Relaxed structures: Fm-3m Ag(111) on P-3m1 Nd2O3(0001)

7 cells of Ag(111) on 4 of Nd2O3(0001), with [3-1-2] along [11-20]; the film is strained by +0.6% and +0.6% in the plane and −0.2% along its normal. The learned potential PET-MAD placed the film on the substrate, for up to three pairs of terminations. DFT then relaxed up to 6 Å on each side of the interface, with the rest of the substrate held and the rest of the film rigid, and the same atoms of each slab alone.

The interface (Ag35Nd32O48), relaxed in r2SCAN+rVV10:
115
Lattice="7.6823 0 0 -3.8412 6.6531 0 0 0 48" pbc="T T F"
O 0 2.216 6.683
O 3.841 2.216 6.683
O -1.921 5.543 6.683
O 1.92 5.543 6.683
Nd 1.919 1.106 7.365
Nd 5.76 1.106 7.365
Nd -0.001 4.432 7.365
Nd 3.84 4.432 7.365
O 0.003 0.006 8.934
O 3.845 0.006 8.934
O -1.917 3.333 8.934
O 1.924 3.333 8.934
Nd -0.002 2.217 10.467
Nd 3.839 2.217 10.467
Nd -1.923 5.543 10.467
Nd 1.919 5.543 10.467
O 1.922 1.11 11.162
O 5.764 1.11 11.162
O 0.002 4.436 11.162
O 3.843 4.436 11.162
O 0 2.218 12.973
O 3.841 2.218 12.973
O -1.921 5.544 12.973
O 1.921 5.544 12.973
Nd 1.921 1.109 13.615
Nd 5.762 1.109 13.615
Nd 0 4.435 13.615
Nd 3.841 4.435 13.615
O 0 0 15.092
O 3.841 0 15.092
O -1.921 3.327 15.092
O 1.921 3.327 15.092
Nd 0 2.218 16.57
Nd 3.841 2.218 16.57
Nd -1.921 5.544 16.57
Nd 1.921 5.544 16.57
O 1.921 1.109 17.212
O 5.762 1.109 17.212
O 0 4.435 17.212
O 3.841 4.435 17.212
O 0 2.218 18.956
O 3.841 2.218 18.956
O -1.921 5.544 18.956
O 1.921 5.544 18.956
Nd 1.921 1.109 19.598
Nd 5.762 1.109 19.598
Nd 0 4.435 19.598
Nd 3.841 4.435 19.598
O 0 0 21.076
O 3.841 0 21.076
O -1.921 3.327 21.076
O 1.921 3.327 21.076
Nd 0 2.218 22.553
Nd 3.841 2.218 22.553
Nd -1.921 5.544 22.553
Nd 1.921 5.544 22.553
O 1.921 1.109 23.195
O 5.762 1.109 23.195
O 0 4.435 23.195
O 3.841 4.435 23.195
O 0.003 2.215 24.945
O 3.838 2.216 24.949
O -1.921 5.548 24.947
O 1.921 5.544 24.934
Nd 1.92 1.109 25.588
Nd 5.763 1.105 25.588
Nd 0.003 4.436 25.587
Nd 3.838 4.438 25.588
O -1.916 3.326 27.058
O 1.905 3.348 27.066
O 0.022 6.649 27.066
O 3.829 6.635 27.065
Nd 0.01 2.232 28.559
Nd 3.852 2.204 28.554
Nd -1.934 5.544 28.553
Nd 1.923 5.543 28.58
O 1.922 1.109 29.138
O 5.78 1.12 29.182
O -0.02 4.448 29.19
O 3.844 4.412 29.178
Ag 6.319 1.712 31.671
Ag 4.147 3.676 31.67
Ag -0.749 4.575 31.659
Ag 3.591 0.784 31.776
Ag 1.42 2.676 31.772
Ag -2.977 6.506 31.77
Ag 1.961 5.536 31.863
Ag 4.698 2.065 34.046
Ag -0.254 2.995 34.042
Ag -2.42 4.897 34.041
Ag 6.897 0.17 34.096
Ag 1.955 1.1 34.106
Ag 2.521 3.941 34.098
Ag 0.294 5.843 34.095
Ag 5.247 0.452 36.403
Ag 0.308 1.402 36.403
Ag 3.052 2.353 36.403
Ag -1.887 3.303 36.403
Ag 0.857 4.253 36.403
Ag 3.6 5.204 36.403
Ag -1.338 6.154 36.403
Ag 3.605 0.768 38.743
Ag 6.348 1.718 38.743
Ag 1.41 2.669 38.743
Ag 4.153 3.619 38.743
Ag -0.785 4.57 38.743
Ag 1.958 5.52 38.743
Ag -2.98 6.471 38.743
Ag 6.895 0.136 41.092
Ag 1.956 1.086 41.092
Ag 4.7 2.037 41.092
Ag -0.239 2.987 41.092
Ag 2.505 3.937 41.092
Ag -2.434 4.888 41.092
Ag 0.31 5.838 41.092

The strained slab of Fm-3m Ag(111) alone (Ag35), relaxed in r2SCAN+rVV10:
35
Lattice="7.6823 0 0 -3.8412 6.6531 0 0 0 22.4" pbc="T T F"
Ag 3.604 0.787 6.514
Ag 6.347 1.736 6.514
Ag 1.408 2.689 6.512
Ag 4.153 3.637 6.513
Ag -0.787 4.589 6.515
Ag 1.957 5.538 6.514
Ag -2.982 6.491 6.513
Ag 6.896 0.151 8.864
Ag 1.957 1.103 8.863
Ag 4.701 2.054 8.863
Ag -0.238 3.002 8.863
Ag 2.505 3.954 8.862
Ag -2.433 4.905 8.863
Ag 0.31 5.856 8.863
Ag 5.249 0.469 11.198
Ag 0.31 1.419 11.198
Ag 3.054 2.37 11.198
Ag -1.885 3.32 11.198
Ag 0.859 4.271 11.198
Ag 3.603 5.221 11.198
Ag -1.336 6.171 11.198
Ag 3.607 0.785 13.539
Ag 6.35 1.735 13.539
Ag 1.412 2.686 13.539
Ag 4.155 3.636 13.539
Ag -0.783 4.587 13.539
Ag 1.96 5.537 13.539
Ag -2.978 6.488 13.539
Ag 6.897 0.153 15.888
Ag 1.958 1.103 15.888
Ag 4.702 2.054 15.888
Ag -0.237 3.004 15.888
Ag 2.507 3.954 15.888
Ag -2.432 4.905 15.888
Ag 0.312 5.855 15.888
